Relaxed structures from a DFT study of the etch step (*N)2SiF2 + HF(g) + HF(g) → (*N)SiF3 + *NH + HF(g) (HF breaking the Si-N back bond, with a second HF as the proton's relay; once the site has reacted with 1 HF) on amorphous Si3N4 with 4.3 F and 4.3 NH per nm²

They can include metastable forms, forms that only their symmetry keeps from distorting, and reference structures, such as a clean host or a free molecule. Many lattices were held, and may come from another functional. Learned potentials proposed many of the starting structures, and made any amorphous part.

A slab (8 F, 21 H, 41 N and 31 Si atoms), relaxed in r2SCAN+rVV10 with the first 39 atoms held:
101
Lattice="10.7284 0 0 0.5929 10.8538 0 0 0 25" pbc="T T F"
H 2.188 4.547 6
H 5.754 2.33 6.18
H 10.494 4.261 6.169
H 3.997 7.335 6.398
H 6.981 8.052 6.418
H 3.483 2.948 6.589
H 6.258 10.457 6.727
H 5.228 4.859 6.786
Si 1.007 4.577 6.898
H 1.956 8.568 7.009
H 10.335 1.802 7.179
N 3.734 6.919 7.282
Si 5.192 1.868 7.478
N 3.711 2.662 7.536
N 8.811 6.255 7.483
H 2.967 10.382 7.474
N 5.474 0.144 7.553
H 8.732 0.884 7.606
H 11.187 8.916 7.608
N 0.959 6.191 7.706
Si 7.428 7.49 7.714
N 8.138 0.096 7.828
Si 4.791 5.75 7.882
Si 2.231 7.385 7.867
N 10.335 8.554 8.019
N 1.193 3.546 8.275
Si 10.277 6.88 8.401
N 3.258 10.443 8.433
Si 10.619 2.415 8.501
N 6.178 6.616 8.522
Si 6.697 0.455 8.707
N 6.376 2.136 8.839
Si 2.889 3.427 8.774
Si 9.291 9.658 8.783
Si 8.696 4.95 8.914
N 7.897 8.588 8.904
N 9.094 3.269 8.985
N 3.942 4.813 9.137
N 2.371 7.853 9.543
Si 2.252 0.797 9.64
N 0.533 1.156 9.588
Si 3.486 9.254 9.636
Si 7.464 3.055 9.8
N 9.803 5.967 9.794
N 7.267 4.752 9.853
N 3.073 2.268 10
N 4.996 8.651 10.023
Si 6.662 8.913 10.044
Si 6.435 6.201 10.205
N 9.663 10.432 10.3
N 7.121 10.53 10.35
Si 3.932 5.077 10.835
N 3.414 10.554 10.85
Si 10.476 0.303 10.895
Si 1.988 7.044 11.127
N 7.097 7.565 11.064
N 5.022 6.282 11.225
N 2.307 5.305 11.322
N 7.687 2.555 11.416
Si 10.069 5.777 11.459
Si 8.448 10.322 11.527
Si 3.672 2.445 11.618
N 4.677 3.788 11.621
Si 4.721 7.921 11.616
N 0.401 7.109 11.74
N 0.991 9.82 11.726
N 10.51 4.115 11.809
N 4.815 1.264 12.116
N 3.064 8.012 12.132
Si 4.559 10.666 12.148
N 10.102 1.386 12.156
Si 9.301 2.874 12.2
Si 1.44 4.119 12.378
N 8.997 8.871 12.417
Si 6.469 1.782 12.473
H 4.986 4.07 12.549
N 8.753 6.026 12.533
Si 7.963 7.511 12.508
Si 10.69 8.613 12.481
N 2.28 2.607 12.615
N 5.395 9.224 12.554
Si 2.207 9.395 12.849
N 7.336 0.381 12.866
H 10.279 1.025 13.085
H 8.725 5.446 13.364
H 5.644 9.109 13.532
N 3.279 10.735 13.464
F 6.281 2.747 13.72
F 8.882 3.182 13.707
H 7.553 0.056 13.796
F 1.401 4.848 13.802
F 7.069 7.543 13.833
N 0.966 8.808 13.904
Si 2.191 1.645 14.181
H 3.71 10.35 14.322
F 0.701 2.204 14.449
H 1.1 8.087 14.602
F 3.558 2.252 14.76
F 1.992 0.761 15.631
F 4.364 9.944 15.959
H 3.717 10.625 16.13

A slab (8 F, 21 H, 41 N and 31 Si atoms), relaxed in r2SCAN+rVV10 with the first 39 atoms held:
101
Lattice="10.7284 0 0 0.5929 10.8538 0 0 0 25" pbc="T T F"
H 2.188 4.547 6
H 5.754 2.33 6.18
H 10.494 4.261 6.169
H 3.997 7.335 6.398
H 6.981 8.052 6.418
H 3.483 2.948 6.589
H 6.258 10.457 6.727
H 5.228 4.859 6.786
Si 1.007 4.577 6.898
H 1.956 8.568 7.009
H 10.335 1.802 7.179
N 3.734 6.919 7.282
Si 5.192 1.868 7.478
N 3.711 2.662 7.536
N 8.811 6.255 7.483
H 2.967 10.382 7.474
N 5.474 0.144 7.553
H 8.732 0.884 7.606
H 11.187 8.916 7.608
N 0.959 6.191 7.706
Si 7.428 7.49 7.714
N 8.138 0.096 7.828
Si 4.791 5.75 7.882
Si 2.231 7.385 7.867
N 10.335 8.554 8.019
N 1.193 3.546 8.275
Si 10.277 6.88 8.401
N 3.258 10.443 8.433
Si 10.619 2.415 8.501
N 6.178 6.616 8.522
Si 6.697 0.455 8.707
N 6.376 2.136 8.839
Si 2.889 3.427 8.774
Si 9.291 9.658 8.783
Si 8.696 4.95 8.914
N 7.897 8.588 8.904
N 9.094 3.269 8.985
N 3.942 4.813 9.137
N 2.371 7.853 9.543
N 0.527 1.145 9.594
Si 3.496 9.259 9.638
Si 2.245 0.785 9.664
Si 7.468 3.05 9.804
N 9.796 5.968 9.783
N 7.27 4.746 9.854
N 4.995 8.626 10.002
N 3.016 2.292 10.061
Si 6.66 8.91 10.056
Si 6.448 6.198 10.197
N 9.672 10.425 10.315
N 7.122 10.533 10.353
Si 3.963 5.077 10.822
Si 10.493 0.285 10.926
N 3.417 10.542 10.864
N 7.134 7.542 11.038
Si 1.989 7.052 11.085
N 5.045 6.276 11.232
N 2.326 5.333 11.269
N 7.701 2.544 11.421
Si 10.042 5.774 11.436
Si 8.444 10.306 11.531
Si 3.699 2.465 11.646
N 4.745 3.777 11.565
Si 4.709 7.913 11.603
N 0.401 7.081 11.708
N 10.516 4.114 11.756
N 0.984 9.779 11.761
N 3.054 7.955 12.125
N 4.775 1.25 12.184
N 10.187 1.399 12.185
Si 9.328 2.853 12.187
Si 1.421 4.271 12.317
Si 4.497 10.631 12.252
Si 10.669 8.57 12.437
N 8.989 8.847 12.413
Si 6.468 1.749 12.476
H 5.112 4.083 12.463
N 8.753 6.012 12.536
Si 7.949 7.493 12.505
N 5.463 9.201 12.485
N 2.41 2.909 12.769
N 7.338 0.355 12.877
Si 2.214 9.315 12.882
H 10.251 0.986 13.119
H 8.731 5.425 13.361
H 5.689 9.067 13.466
N 3.266 10.504 13.474
F 6.295 2.739 13.714
F 8.943 3.186 13.7
F 1.251 5.029 13.732
H 7.794 0.191 13.768
F 7.057 7.505 13.832
N 0.918 8.697 13.921
Si 2.688 2.87 14.458
H 1.052 7.891 14.523
H 3.466 10.581 14.462
H 10.958 9.954 14.552
F 10.473 10.808 14.726
F 3.65 1.707 14.919
F 3.434 4.164 14.966
F 1.348 2.69 15.253

A slab (8 F, 21 H, 41 N and 31 Si atoms), relaxed in r2SCAN+rVV10 with the first 39 atoms held:
101
Lattice="10.7284 0 0 0.5929 10.8538 0 0 0 25" pbc="T T F"
H 2.188 4.547 6
H 5.754 2.33 6.18
H 10.494 4.261 6.169
H 3.997 7.335 6.398
H 6.981 8.052 6.418
H 3.483 2.948 6.589
H 6.258 10.457 6.727
H 5.228 4.859 6.786
Si 1.007 4.577 6.898
H 1.956 8.568 7.009
H 10.335 1.802 7.179
N 3.734 6.919 7.282
Si 5.192 1.868 7.478
N 3.711 2.662 7.536
N 8.811 6.255 7.483
H 2.967 10.382 7.474
N 5.474 0.144 7.553
H 8.732 0.884 7.606
H 11.187 8.916 7.608
N 0.959 6.191 7.706
Si 7.428 7.49 7.714
N 8.138 0.096 7.828
Si 4.791 5.75 7.882
Si 2.231 7.385 7.867
N 10.335 8.554 8.019
N 1.193 3.546 8.275
Si 10.277 6.88 8.401
N 3.258 10.443 8.433
Si 10.619 2.415 8.501
N 6.178 6.616 8.522
Si 6.697 0.455 8.707
N 6.376 2.136 8.839
Si 2.889 3.427 8.774
Si 9.291 9.658 8.783
Si 8.696 4.95 8.914
N 7.897 8.588 8.904
N 9.094 3.269 8.985
N 3.942 4.813 9.137
N 2.371 7.853 9.543
Si 2.258 0.789 9.642
N 0.541 1.162 9.593
Si 3.494 9.255 9.637
Si 7.466 3.052 9.804
N 9.804 5.966 9.791
N 7.267 4.749 9.857
N 3.074 2.268 10.002
N 4.996 8.633 10.014
Si 6.658 8.91 10.046
Si 6.435 6.202 10.204
N 9.662 10.449 10.301
N 7.116 10.529 10.343
Si 3.938 5.086 10.832
N 3.439 10.556 10.842
Si 10.489 0.298 10.897
Si 1.989 7.068 11.133
N 7.105 7.557 11.054
N 5.025 6.284 11.234
N 2.318 5.32 11.337
N 7.696 2.546 11.423
Si 10.067 5.781 11.453
Si 8.443 10.324 11.519
Si 3.709 2.44 11.593
N 4.689 3.789 11.604
Si 4.717 7.927 11.622
N 0.401 7.104 11.748
N 0.987 9.801 11.718
N 10.523 4.116 11.795
N 3.061 8.027 12.142
N 4.802 1.258 12.169
N 10.177 1.406 12.165
Si 9.319 2.867 12.193
Si 4.528 10.651 12.206
Si 1.44 4.164 12.369
N 8.984 8.864 12.403
Si 6.484 1.77 12.496
H 5.033 4.065 12.521
N 8.753 6.015 12.527
Si 7.957 7.501 12.503
Si 10.68 8.612 12.482
N 5.415 9.223 12.54
N 2.303 2.652 12.616
N 7.41 0.409 12.876
Si 2.196 9.414 12.882
H 10.074 0.934 13.059
H 8.734 5.445 13.364
H 5.725 9.131 13.505
N 3.238 10.72 13.468
F 6.279 2.765 13.719
F 8.928 3.17 13.709
H 7.888 10.753 13.744
F 1.374 4.809 13.829
F 7.059 7.509 13.822
Si 2.211 1.511 13.904
N 0.938 8.816 13.909
F 0.809 1.538 14.624
H 1.054 8.13 14.644
H 3.763 10.148 14.849
F 3.272 1.9 15.007
F 6.499 10.208 15.165
H 5.638 10.047 15.545
F 4.123 9.726 15.672

A slab (8 F, 21 H, 41 N and 31 Si atoms), relaxed in r2SCAN+rVV10 with the first 39 atoms held:
101
Lattice="10.7284 0 0 0.5929 10.8538 0 0 0 25" pbc="T T F"
H 2.188 4.547 6
H 5.754 2.33 6.18
H 10.494 4.261 6.169
H 3.997 7.335 6.398
H 6.981 8.052 6.418
H 3.483 2.948 6.589
H 6.258 10.457 6.727
H 5.228 4.859 6.786
Si 1.007 4.577 6.898
H 1.956 8.568 7.009
H 10.335 1.802 7.179
N 3.734 6.919 7.282
Si 5.192 1.868 7.478
N 3.711 2.662 7.536
N 8.811 6.255 7.483
H 2.967 10.382 7.474
N 5.474 0.144 7.553
H 8.732 0.884 7.606
H 11.187 8.916 7.608
N 0.959 6.191 7.706
Si 7.428 7.49 7.714
N 8.138 0.096 7.828
Si 4.791 5.75 7.882
Si 2.231 7.385 7.867
N 10.335 8.554 8.019
N 1.193 3.546 8.275
Si 10.277 6.88 8.401
N 3.258 10.443 8.433
Si 10.619 2.415 8.501
N 6.178 6.616 8.522
Si 6.697 0.455 8.707
N 6.376 2.136 8.839
Si 2.889 3.427 8.774
Si 9.291 9.658 8.783
Si 8.696 4.95 8.914
N 7.897 8.588 8.904
N 9.094 3.269 8.985
N 3.942 4.813 9.137
N 2.371 7.853 9.543
Si 2.258 0.789 9.641
N 0.539 1.16 9.595
Si 3.496 9.259 9.638
Si 7.464 3.054 9.804
N 9.807 5.964 9.794
N 7.268 4.752 9.859
N 3.068 2.272 10.005
N 4.999 8.638 10.023
Si 6.661 8.909 10.048
Si 6.434 6.207 10.207
N 9.669 10.437 10.305
N 7.121 10.529 10.348
Si 3.94 5.09 10.833
N 3.445 10.557 10.826
Si 10.499 0.285 10.906
Si 1.981 7.081 11.132
N 7.114 7.559 11.055
N 5.021 6.293 11.233
N 2.314 5.323 11.334
N 7.689 2.547 11.424
Si 10.056 5.791 11.459
Si 8.448 10.318 11.521
Si 3.705 2.442 11.595
N 4.687 3.794 11.612
Si 4.697 7.936 11.627
N 0.993 9.798 11.745
N 10.513 4.124 11.817
N 0.395 7.105 11.758
N 3.045 8.027 12.147
N 4.796 1.254 12.163
N 10.171 1.404 12.163
Si 9.309 2.859 12.197
Si 4.498 10.65 12.219
Si 1.439 4.149 12.332
N 8.983 8.869 12.422
Si 6.469 1.769 12.488
H 5.003 4.079 12.537
N 8.744 6.024 12.536
Si 7.946 7.511 12.514
Si 10.682 8.616 12.498
N 2.304 2.665 12.625
N 5.396 9.218 12.571
N 7.398 0.408 12.873
Si 2.204 9.419 12.94
H 10.131 0.953 13.071
H 8.71 5.44 13.363
N 3.219 10.748 13.432
H 5.423 9.057 13.578
F 6.279 2.747 13.73
F 8.923 3.16 13.716
F 1.413 4.834 13.824
F 7.058 7.518 13.842
H 7.975 10.774 13.758
Si 2.225 1.491 13.913
N 0.921 8.818 13.935
H 2.85 5.351 14.333
F 3.741 5.64 14.485
F 0.816 1.555 14.629
H 1.028 8.166 14.699
H 3.853 7.222 14.852
F 3.271 1.951 15.007
F 3.876 8.151 15.018

A slab (8 F, 21 H, 41 N and 31 Si atoms), relaxed in r2SCAN+rVV10 with the first 39 atoms held:
101
Lattice="10.7284 0 0 0.5929 10.8538 0 0 0 25" pbc="T T F"
H 2.188 4.547 6
H 5.754 2.33 6.18
H 10.494 4.261 6.169
H 3.997 7.335 6.398
H 6.981 8.052 6.418
H 3.483 2.948 6.589
H 6.258 10.457 6.727
H 5.228 4.859 6.786
Si 1.007 4.577 6.898
H 1.956 8.568 7.009
H 10.335 1.802 7.179
N 3.734 6.919 7.282
Si 5.192 1.868 7.478
N 3.711 2.662 7.536
N 8.811 6.255 7.483
H 2.967 10.382 7.474
N 5.474 0.144 7.553
H 8.732 0.884 7.606
H 11.187 8.916 7.608
N 0.959 6.191 7.706
Si 7.428 7.49 7.714
N 8.138 0.096 7.828
Si 4.791 5.75 7.882
Si 2.231 7.385 7.867
N 10.335 8.554 8.019
N 1.193 3.546 8.275
Si 10.277 6.88 8.401
N 3.258 10.443 8.433
Si 10.619 2.415 8.501
N 6.178 6.616 8.522
Si 6.697 0.455 8.707
N 6.376 2.136 8.839
Si 2.889 3.427 8.774
Si 9.291 9.658 8.783
Si 8.696 4.95 8.914
N 7.897 8.588 8.904
N 9.094 3.269 8.985
N 3.942 4.813 9.137
N 2.371 7.853 9.543
Si 2.256 0.791 9.638
N 0.539 1.16 9.595
Si 3.492 9.256 9.641
Si 7.464 3.054 9.802
N 9.803 5.967 9.792
N 7.267 4.751 9.857
N 3.073 2.269 10.001
N 4.998 8.641 10.022
Si 6.661 8.909 10.048
Si 6.436 6.204 10.205
N 9.672 10.434 10.306
N 7.123 10.53 10.349
Si 3.935 5.088 10.833
N 3.434 10.561 10.837
Si 10.495 0.293 10.908
Si 1.985 7.071 11.131
N 7.112 7.558 11.056
N 5.025 6.286 11.231
N 2.314 5.321 11.335
N 7.688 2.55 11.422
Si 10.062 5.787 11.455
Si 8.45 10.317 11.523
Si 3.701 2.441 11.593
N 4.681 3.792 11.614
Si 4.707 7.926 11.624
N 0.396 7.111 11.743
N 10.516 4.122 11.798
N 0.992 9.816 11.762
N 3.054 8.032 12.127
N 4.799 1.256 12.16
N 10.163 1.41 12.161
Si 9.312 2.874 12.192
Si 4.521 10.648 12.194
Si 1.435 4.165 12.369
N 8.988 8.869 12.422
Si 6.475 1.772 12.487
H 5.008 4.073 12.535
N 8.749 6.021 12.534
Si 7.955 7.508 12.512
Si 10.687 8.612 12.501
N 2.293 2.647 12.613
N 5.41 9.218 12.55
N 7.392 0.404 12.873
Si 2.205 9.393 12.925
H 10.105 0.954 13.066
H 8.738 5.452 13.372
H 5.579 9.087 13.545
N 3.258 10.717 13.478
F 6.276 2.748 13.728
F 8.92 3.169 13.709
F 1.369 4.805 13.83
F 7.064 7.53 13.837
H 7.998 10.793 13.77
Si 2.208 1.506 13.902
N 0.941 8.783 13.933
F 0.8 1.515 14.615
H 1.098 8.064 14.628
H 4.097 10.282 14.782
F 3.255 1.916 15.011
F 3.551 7.703 15.107
H 4.049 8.422 15.464
F 4.7 9.905 15.469

A slab (8 F, 21 H, 41 N and 31 Si atoms), relaxed in r2SCAN+rVV10 with the first 39 atoms held:
101
Lattice="10.7284 0 0 0.5929 10.8538 0 0 0 25" pbc="T T F"
H 2.188 4.547 6
H 5.754 2.33 6.18
H 10.494 4.261 6.169
H 3.997 7.335 6.398
H 6.981 8.052 6.418
H 3.483 2.948 6.589
H 6.258 10.457 6.727
H 5.228 4.859 6.786
Si 1.007 4.577 6.898
H 1.956 8.568 7.009
H 10.335 1.802 7.179
N 3.734 6.919 7.282
Si 5.192 1.868 7.478
N 3.711 2.662 7.536
N 8.811 6.255 7.483
H 2.967 10.382 7.474
N 5.474 0.144 7.553
H 8.732 0.884 7.606
H 11.187 8.916 7.608
N 0.959 6.191 7.706
Si 7.428 7.49 7.714
N 8.138 0.096 7.828
Si 4.791 5.75 7.882
Si 2.231 7.385 7.867
N 10.335 8.554 8.019
N 1.193 3.546 8.275
Si 10.277 6.88 8.401
N 3.258 10.443 8.433
Si 10.619 2.415 8.501
N 6.178 6.616 8.522
Si 6.697 0.455 8.707
N 6.376 2.136 8.839
Si 2.889 3.427 8.774
Si 9.291 9.658 8.783
Si 8.696 4.95 8.914
N 7.897 8.588 8.904
N 9.094 3.269 8.985
N 3.942 4.813 9.137
N 2.371 7.853 9.543
Si 2.257 0.791 9.638
N 0.539 1.161 9.595
Si 3.492 9.255 9.64
Si 7.465 3.053 9.802
N 9.803 5.967 9.792
N 7.267 4.75 9.858
N 3.073 2.268 10
N 4.998 8.641 10.022
Si 6.661 8.909 10.048
Si 6.436 6.204 10.205
N 9.672 10.435 10.306
N 7.122 10.53 10.349
Si 3.935 5.088 10.833
N 3.435 10.561 10.837
Si 10.495 0.293 10.907
Si 1.985 7.071 11.132
N 7.112 7.558 11.056
N 5.025 6.286 11.231
N 2.314 5.321 11.336
N 7.688 2.549 11.422
Si 10.062 5.787 11.455
Si 8.45 10.317 11.523
Si 3.701 2.44 11.592
N 4.682 3.791 11.613
Si 4.707 7.926 11.624
N 0.396 7.11 11.744
N 10.516 4.122 11.797
N 0.993 9.815 11.758
N 3.055 8.032 12.129
N 4.799 1.256 12.161
N 10.163 1.41 12.161
Si 9.312 2.873 12.191
Si 4.521 10.648 12.194
Si 1.435 4.165 12.369
N 8.987 8.869 12.421
Si 6.476 1.772 12.487
H 5.01 4.072 12.534
N 8.75 6.021 12.534
Si 7.955 7.508 12.512
Si 10.686 8.612 12.5
N 2.294 2.647 12.612
N 5.411 9.218 12.551
N 7.392 0.405 12.874
Si 2.204 9.394 12.924
H 10.101 0.953 13.066
H 8.737 5.451 13.372
H 5.577 9.086 13.546
N 3.257 10.718 13.477
F 6.276 2.75 13.726
F 8.92 3.169 13.709
F 1.369 4.803 13.83
F 7.064 7.529 13.838
H 7.988 10.788 13.768
Si 2.207 1.506 13.901
N 0.938 8.787 13.931
F 0.8 1.514 14.614
H 1.096 8.071 14.629
H 4.098 10.282 14.777
F 3.256 1.917 15.009
F 3.493 7.723 15.157
H 4.012 8.439 15.491
F 4.7 9.902 15.464

A slab (7 F, 20 H, 41 N and 31 Si atoms), relaxed in r2SCAN+rVV10 with the first 39 atoms held:
99
Lattice="10.7284 0 0 0.5929 10.8538 0 0 0 25" pbc="T T F"
H 2.188 4.547 6
H 5.754 2.33 6.18
H 10.494 4.261 6.169
H 3.997 7.335 6.398
H 6.981 8.052 6.418
H 3.483 2.948 6.589
H 6.258 10.457 6.727
H 5.228 4.859 6.786
Si 1.007 4.577 6.898
H 1.956 8.568 7.009
H 10.335 1.802 7.179
N 3.734 6.919 7.282
Si 5.192 1.868 7.478
N 3.711 2.662 7.536
N 8.811 6.255 7.483
H 2.967 10.382 7.474
N 5.474 0.144 7.553
H 8.732 0.884 7.606
H 11.187 8.916 7.608
N 0.959 6.191 7.706
Si 7.428 7.49 7.714
N 8.138 0.096 7.828
Si 4.791 5.75 7.882
Si 2.231 7.385 7.867
N 10.335 8.554 8.019
N 1.193 3.546 8.275
Si 10.277 6.88 8.401
N 3.258 10.443 8.433
Si 10.619 2.415 8.501
N 6.178 6.616 8.522
Si 6.697 0.455 8.707
N 6.376 2.136 8.839
Si 2.889 3.427 8.774
Si 9.291 9.658 8.783
Si 8.696 4.95 8.914
N 7.897 8.588 8.904
N 9.094 3.269 8.985
N 3.942 4.813 9.137
N 2.371 7.853 9.543
Si 2.25 0.788 9.65
N 0.533 1.142 9.589
Si 3.491 9.257 9.637
Si 7.465 3.05 9.803
N 9.792 5.973 9.787
N 7.271 4.746 9.86
N 3.052 2.273 10.02
N 4.993 8.629 9.999
Si 6.659 8.913 10.052
Si 6.445 6.198 10.201
N 9.667 10.431 10.319
N 7.118 10.538 10.349
Si 3.941 5.079 10.827
Si 10.489 0.285 10.92
N 3.419 10.55 10.858
N 7.124 7.552 11.044
Si 1.973 7.066 11.098
N 5.039 6.27 11.23
N 2.304 5.342 11.279
N 7.681 2.534 11.424
Si 10.029 5.804 11.449
Si 8.438 10.322 11.537
Si 3.655 2.451 11.632
N 4.695 3.773 11.594
Si 4.709 7.909 11.596
N 11.111 7.118 11.715
N 10.478 4.148 11.793
N 1.002 9.81 11.783
N 3.059 7.971 12.126
N 4.738 1.257 12.222
N 10.11 1.395 12.176
Si 9.291 2.873 12.195
Si 4.499 10.622 12.223
Si 1.4 4.252 12.325
N 8.98 8.877 12.435
Si 6.434 1.762 12.487
H 5.034 4.071 12.505
N 8.737 6.042 12.548
Si 7.94 7.522 12.514
Si 10.672 8.608 12.493
N 5.456 9.202 12.482
N 2.255 2.783 12.585
N 7.307 0.372 12.875
Si 2.206 9.304 12.922
H 10.735 1.265 12.966
H 8.727 5.456 13.373
H 5.674 9.078 13.466
N 3.316 10.464 13.539
H 2.333 2.585 13.58
F 6.272 2.749 13.73
F 8.918 3.201 13.717
H 7.515 0.038 13.803
F 1.336 4.926 13.782
F 7.045 7.539 13.842
N 0.93 8.712 13.931
H 1.037 7.954 14.593
Si 3.03 0.064 15.117
F 2.64 1.573 15.385
F 5.172 10.816 15.418
F 2.859 10.047 16.175

A slab (7 F, 20 H, 41 N and 31 Si atoms), relaxed in r2SCAN+rVV10 with the first 39 atoms held:
99
Lattice="10.7284 0 0 0.5929 10.8538 0 0 0 25" pbc="T T F"
H 2.188 4.547 6
H 5.754 2.33 6.18
H 10.494 4.261 6.169
H 3.997 7.335 6.398
H 6.981 8.052 6.418
H 3.483 2.948 6.589
H 6.258 10.457 6.727
H 5.228 4.859 6.786
Si 1.007 4.577 6.898
H 1.956 8.568 7.009
H 10.335 1.802 7.179
N 3.734 6.919 7.282
Si 5.192 1.868 7.478
N 3.711 2.662 7.536
N 8.811 6.255 7.483
H 2.967 10.382 7.474
N 5.474 0.144 7.553
H 8.732 0.884 7.606
H 11.187 8.916 7.608
N 0.959 6.191 7.706
Si 7.428 7.49 7.714
N 8.138 0.096 7.828
Si 4.791 5.75 7.882
Si 2.231 7.385 7.867
N 10.335 8.554 8.019
N 1.193 3.546 8.275
Si 10.277 6.88 8.401
N 3.258 10.443 8.433
Si 10.619 2.415 8.501
N 6.178 6.616 8.522
Si 6.697 0.455 8.707
N 6.376 2.136 8.839
Si 2.889 3.427 8.774
Si 9.291 9.658 8.783
Si 8.696 4.95 8.914
N 7.897 8.588 8.904
N 9.094 3.269 8.985
N 3.942 4.813 9.137
N 2.371 7.853 9.543
N 0.533 1.143 9.59
Si 3.491 9.257 9.637
Si 2.251 0.789 9.65
Si 7.465 3.049 9.803
N 9.792 5.973 9.787
N 7.271 4.745 9.86
N 3.054 2.273 10.019
N 4.993 8.63 10
Si 6.659 8.913 10.052
Si 6.444 6.198 10.201
N 9.669 10.432 10.318
N 7.118 10.537 10.348
Si 3.941 5.078 10.827
Si 10.492 0.285 10.921
N 3.418 10.549 10.859
N 7.123 7.552 11.044
Si 1.972 7.065 11.098
N 5.038 6.27 11.23
N 2.303 5.341 11.278
N 7.682 2.532 11.424
Si 10.029 5.804 11.449
Si 8.44 10.326 11.535
Si 3.656 2.45 11.632
N 4.696 3.772 11.592
Si 4.709 7.909 11.596
N 11.11 7.117 11.716
N 10.477 4.148 11.791
N 1.001 9.808 11.784
N 3.058 7.97 12.127
N 4.739 1.256 12.225
N 10.117 1.396 12.175
Si 9.293 2.872 12.195
Si 4.497 10.622 12.225
Si 1.4 4.251 12.324
N 8.977 8.878 12.435
Si 6.435 1.764 12.489
H 5.036 4.071 12.502
N 8.736 6.041 12.547
Si 7.939 7.522 12.514
Si 10.67 8.607 12.493
N 5.456 9.202 12.484
N 2.256 2.784 12.582
N 7.32 0.381 12.877
Si 2.205 9.302 12.923
H 10.663 1.212 13.009
H 8.731 5.46 13.376
H 5.666 9.072 13.469
N 3.313 10.463 13.54
H 2.318 2.571 13.574
F 6.271 2.754 13.729
F 8.921 3.197 13.717
F 1.336 4.926 13.78
F 7.045 7.538 13.843
H 8.052 10.851 13.799
N 0.928 8.712 13.932
H 1.033 7.954 14.595
Si 3.011 0.077 15.117
F 4.561 0.016 15.418
F 2.581 1.576 15.38
F 2.865 10.045 16.18

A slab (7 F, 20 H, 41 N and 31 Si atoms), relaxed in r2SCAN+rVV10 with the first 39 atoms held:
99
Lattice="10.7284 0 0 0.5929 10.8538 0 0 0 25" pbc="T T F"
H 2.188 4.547 6
H 5.754 2.33 6.18
H 10.494 4.261 6.169
H 3.997 7.335 6.398
H 6.981 8.052 6.418
H 3.483 2.948 6.589
H 6.258 10.457 6.727
H 5.228 4.859 6.786
Si 1.007 4.577 6.898
H 1.956 8.568 7.009
H 10.335 1.802 7.179
N 3.734 6.919 7.282
Si 5.192 1.868 7.478
N 3.711 2.662 7.536
N 8.811 6.255 7.483
H 2.967 10.382 7.474
N 5.474 0.144 7.553
H 8.732 0.884 7.606
H 11.187 8.916 7.608
N 0.959 6.191 7.706
Si 7.428 7.49 7.714
N 8.138 0.096 7.828
Si 4.791 5.75 7.882
Si 2.231 7.385 7.867
N 10.335 8.554 8.019
N 1.193 3.546 8.275
Si 10.277 6.88 8.401
N 3.258 10.443 8.433
Si 10.619 2.415 8.501
N 6.178 6.616 8.522
Si 6.697 0.455 8.707
N 6.376 2.136 8.839
Si 2.889 3.427 8.774
Si 9.291 9.658 8.783
Si 8.696 4.95 8.914
N 7.897 8.588 8.904
N 9.094 3.269 8.985
N 3.942 4.813 9.137
N 2.371 7.853 9.543
N 0.527 1.138 9.587
Si 3.493 9.26 9.641
Si 2.245 0.786 9.659
Si 7.47 3.048 9.802
N 9.794 5.967 9.783
N 7.271 4.744 9.859
N 4.996 8.631 10.003
N 3.011 2.295 10.062
Si 6.661 8.911 10.054
Si 6.448 6.199 10.199
N 9.671 10.43 10.317
N 7.124 10.534 10.348
Si 3.957 5.085 10.822
Si 10.502 0.27 10.924
N 3.418 10.549 10.86
N 7.135 7.546 11.038
Si 1.977 7.068 11.093
N 5.045 6.278 11.231
N 2.32 5.343 11.272
N 7.706 2.525 11.417
Si 10.037 5.786 11.439
Si 8.446 10.311 11.53
Si 3.691 2.469 11.646
N 4.736 3.781 11.567
Si 4.704 7.916 11.601
N 11.115 7.097 11.707
N 10.507 4.121 11.764
N 0.99 9.779 11.771
N 3.055 7.963 12.125
N 4.764 1.253 12.19
N 10.179 1.395 12.179
Si 9.322 2.852 12.191
Si 1.413 4.285 12.318
Si 4.484 10.631 12.25
N 8.979 8.862 12.432
Si 6.456 1.756 12.474
H 5.1 4.088 12.466
N 8.745 6.018 12.537
Si 7.946 7.503 12.508
Si 10.671 8.584 12.487
N 5.459 9.205 12.491
N 2.399 2.913 12.768
N 7.352 0.383 12.873
Si 2.198 9.303 12.921
H 10.544 1.109 13.081
H 8.733 5.437 13.366
H 5.634 9.056 13.481
N 3.261 10.508 13.48
F 6.285 2.753 13.71
F 8.946 3.183 13.708
F 1.238 5.025 13.741
F 7.055 7.512 13.839
H 8.065 10.837 13.791
N 0.925 8.686 13.927
Si 2.668 2.852 14.456
H 3.484 10.57 14.464
H 1.041 7.905 14.561
F 3.662 1.716 14.916
F 3.354 4.155 15.019
F 1.317 2.599 15.222
